Relaxed structures from a DFT study of these cases:
- an O vacancy near the interface of amorphous Al2O3 on amorphous InGaZn4O7
- an O vacancy with added H near the interface of amorphous Al2O3 on amorphous InGaZn4O7

They can include metastable forms and reference structures, such as a clean host or a free molecule. Learned potentials proposed many of the starting structures, and made any amorphous part.

A periodic cell (Al52Ga11In11O155Zn44), relaxed in r2SCAN:
273
Lattice="11 0 0 0 11 0 0 0 25.5228" pbc="T T T"
O 2.365 0.353 0.118
O 8.393 7.638 0.117
Al 3.715 1.406 0.171
In 7.091 5.854 0.325
Ga 6.728 0.624 0.538
Al 10.977 4.244 0.475
Zn 5.127 8.854 0.508
O 7.104 9.836 0.649
O 3.232 8.781 0.737
O 9.239 3.995 0.828
Zn 4.053 4.016 0.927
Zn 10.182 7.039 0.882
O 5.952 4.234 0.985
Zn 8.896 2.095 1.218
O 3.201 5.689 1.381
O 6.003 7.344 1.482
O 10.64 1.483 1.731
O 3.886 2.045 1.809
O 7.14 1.495 2.129
O 0.558 4.251 2.121
O 0.837 7.516 2.115
In 7.823 8.417 2.135
Zn 4.555 6.578 2.509
O 9.023 6.637 2.547
Zn 2.351 8.792 2.52
Zn 1.607 5.771 2.579
Zn 10.807 10.853 2.687
In 6.512 3.563 2.861
O 9.607 9.368 2.973
Ga 3.096 0.958 3.082
O 1.773 10.607 3.062
Zn 0.407 2.678 3.212
O 4.939 5.017 3.581
Zn 10.542 7.66 3.629
O 3.808 7.99 3.661
O 7.025 9.585 3.657
O 4.535 0.05 3.792
Zn 6.435 0.657 3.795
In 8.841 4.8 3.815
O 2.208 2.289 4.135
Zn 5.301 9.04 4.443
O 5.606 2.538 4.518
O 2.07 5.499 4.505
Ga 8.75 10.035 4.592
In 3.516 3.858 4.715
O 10.393 0.195 4.76
O 10.322 3.363 4.779
O 0.966 8.34 4.934
Zn 1.15 10.286 5.043
O 9.94 6.282 5.117
Zn 2.691 7.324 5.135
Zn 5.697 5.87 5.158
O 7.754 0.446 5.35
O 7.559 5.132 5.617
Zn 4.363 0.596 5.682
O 6.418 7.528 5.658
In 0.451 4.907 5.757
O 9.005 8.688 5.84
Zn 9.463 1.614 5.864
Ga 8.175 6.941 6.049
O 2.489 0.226 6.139
O 5.034 9.804 6.225
Zn 1.423 1.782 6.325
In 6.49 3.288 6.327
O 4.657 4.615 6.266
O 1.893 3.631 6.676
In 10.805 8.017 6.702
O 3.347 7.696 6.908
Zn 6.692 10.785 6.868
O 5.465 1.447 7.1
O 8.246 2.434 7.202
Zn 5.411 8.194 7.311
Zn 2.925 9.621 7.326
O 10.85 1.571 7.463
O 0.597 6.198 7.505
O 0.932 9.429 7.631
O 8.824 6.982 7.85
Zn 4.675 5.058 8.141
Zn 2.366 6.814 8.285
O 6.247 3.976 8.383
O 6.794 9.571 8.382
Zn 9.77 2.894 8.485
Ga 1.984 3.743 8.524
Zn 0.218 10.97 8.488
Zn 4.247 1.173 8.565
O 5.624 6.725 8.576
Zn 7.022 2.251 8.81
Zn 7.309 5.613 8.889
O 3.918 10.272 8.908
Zn 10.241 5.768 8.976
O 2.752 2.204 9.108
O 3.056 5.109 9.193
O 8.812 4.478 9.345
In 8.366 8.538 9.275
O 0.392 3.967 9.401
O 9.648 10.178 9.584
O 5.745 1.292 9.984
O 2.317 7.698 9.966
Zn 5.704 10.178 10.005
O 8.66 2.01 10.061
O 1.261 0.026 10.192
O 10.324 7.138 10.414
Zn 5.529 7.257 10.425
O 7.513 7.062 10.492
In 2.874 9.598 10.617
Ga 8.621 0.318 10.707
In 2.202 1.717 11.063
Ga 8.437 3.635 11.066
Ga 1.007 7.243 11.131
O 7.332 10.124 11.14
Zn 3.432 5.092 11.189
O 4.766 8.831 11.246
Zn 10.928 10.11 11.233
O 6.623 3.814 11.333
Zn 0.407 4.311 11.343
Ga 5.442 2.388 11.406
O 3.785 3.192 11.712
O 3.456 0.244 11.836
Zn 8.88 6.86 11.845
O 9.623 4.824 11.852
O 4.897 6.103 11.948
O 1.65 5.717 12.054
O 0.98 8.801 12.104
O 9.679 0.192 12.225
O 0.636 2.557 12.168
Zn 6.388 5.186 12.728
O 8.407 2.494 12.879
Zn 4.678 7.812 12.97
Zn 7.665 9.748 12.973
O 5.606 1.489 13.128
Ga 10.106 1.817 13.104
Al 4.047 0.483 13.444
O 8.947 8.332 13.368
O 7.944 6.009 13.561
Zn 10.843 8.554 13.695
Zn 9.656 5.128 13.775
O 2.938 7.494 13.838
Zn 4.194 3.238 13.864
Al 1.946 6.019 13.975
O 6.267 8.384 14.025
Ga 7.066 2.296 14.128
O 3.086 1.634 14.249
Zn 1.429 2.617 14.192
O 2.6 4.359 14.205
O 0.166 6.606 14.224
O 6.117 3.947 14.267
O 0.096 1.118 14.421
O 4.131 9.953 14.378
O 10.462 3.612 14.483
Al 7.69 7.434 14.619
O 7.134 10.721 14.603
O 1.149 9.533 14.843
Al 2.776 8.853 14.944
Al 5.73 9.758 15.213
Al 0.251 10.87 15.561
O 7.834 1.894 15.818
Al 5.84 4.762 15.912
O 4.295 5.646 15.892
O 9.588 10.253 15.93
Al 8.065 0.16 16.022
O 1.813 5.953 15.978
O 6.773 6.422 15.954
Al 0.203 6.655 16.04
O 8.906 7.576 16.043
O 4.515 3.201 16.057
Al 2.942 4.333 16.062
Al 10.688 3.769 16.193
O 1.407 3.183 16.293
O 5.275 0.177 16.543
O 10.067 5.419 16.583
O 3.088 8.309 16.585
O 6.314 8.93 16.657
Al 8.296 5.869 16.836
O 7.4 4.282 16.879
O 0.269 8.132 17.043
Al 9.648 8.852 17.014
O 0.721 0.458 17.074
Al 4.784 1.798 17.057
Al 3.413 6.445 17.265
O 9.765 3.034 17.439
Al 1.521 1.874 17.507
Al 7.926 2.664 17.514
Al 6.29 7.502 17.713
O 7.667 10.969 17.748
O 3.051 4.637 17.833
O 3.222 1.514 17.9
Al 1.833 8.538 17.891
Al 6.009 10.258 17.968
O 6.122 2.424 18.134
O 4.959 6.504 18.299
O 7.736 6.59 18.38
O 2.358 7.031 18.576
O 9.381 9.367 18.673
O 2.266 9.989 18.749
O 1.015 2.78 18.949
O 5.829 8.795 19.008
O 8.742 1.827 19.138
Al 8.838 0.059 19.239
Al 3.33 0.315 19.209
Al 10.141 2.984 19.24
O 5.084 0.15 19.333
Al 2.417 3.993 19.28
Al 5.634 3.121 19.665
O 0.694 8.305 19.885
O 3.845 3.14 20.048
O 9.147 4.362 19.962
O 6.347 4.746 19.984
Al 8.038 5.743 19.951
Al 5.085 5.997 19.987
O 1.235 5.048 20.114
Al 9.989 8.515 20.08
O 10.751 0.086 20.242
Al 2.021 6.84 20.301
Al 1.308 9.962 20.368
O 9.168 7.054 20.458
Al 4.9 8.705 20.522
O 7.681 10.675 20.559
O 2.481 0.353 20.749
O 3.54 5.716 20.697
O 3.165 8.42 20.846
Al 6.078 0.355 20.945
O 5.822 2.103 21.08
O 10.599 2.859 21.148
O 5.747 7.216 21.117
Al 0.854 4.121 21.529
Al 10.757 1.155 21.687
O 9.611 9.187 21.677
O 5.211 9.968 21.69
Al 4.162 2.727 21.85
Al 9.232 4.163 21.822
O 8.03 5.6 21.927
O 1.704 6.713 22.093
Al 8.892 7.301 22.21
O 1.198 9.596 22.212
O 2.363 3.489 22.253
Al 8.32 10.309 22.255
O 9.2 0.948 22.427
Al 2.437 0.226 22.529
O 4.894 4.283 22.515
Al 3.433 5.593 22.527
O 10.718 4.897 22.617
Al 2.606 8.292 22.646
O 7.841 3.323 22.717
O 3.968 1.193 22.774
Al 6.639 4.694 22.771
O 7.521 8.197 22.84
O 6.772 0.358 22.895
O 0.994 1.153 22.943
Al 5.816 7.531 23.008
O 4.052 7.182 23.127
O 10.264 7.467 23.332
Al 7.914 1.68 23.37
Al 10.637 9.265 23.392
Al 5.051 10.639 23.442
O 3.266 9.903 23.544
Al 0.63 6.331 23.593
O 6.337 6.019 23.892
O 8.958 9.925 23.936
O 2.342 5.264 24
Al 2.117 3.501 24.062
O 5.777 8.993 24.192
O 1.719 7.933 24.268
Al 7.682 8.943 24.612
O 0.401 10.029 24.84
O 3.515 2.946 24.898
O 0.674 3.029 24.94
Zn 0.552 1.013 25.14
O 7.959 1.588 25.095
O 8.599 4.576 25.149
Al 2.15 9.634 25.063
O 5.117 0.466 25.163
O 0.214 5.841 25.319
Zn 2.634 6.765 25.47
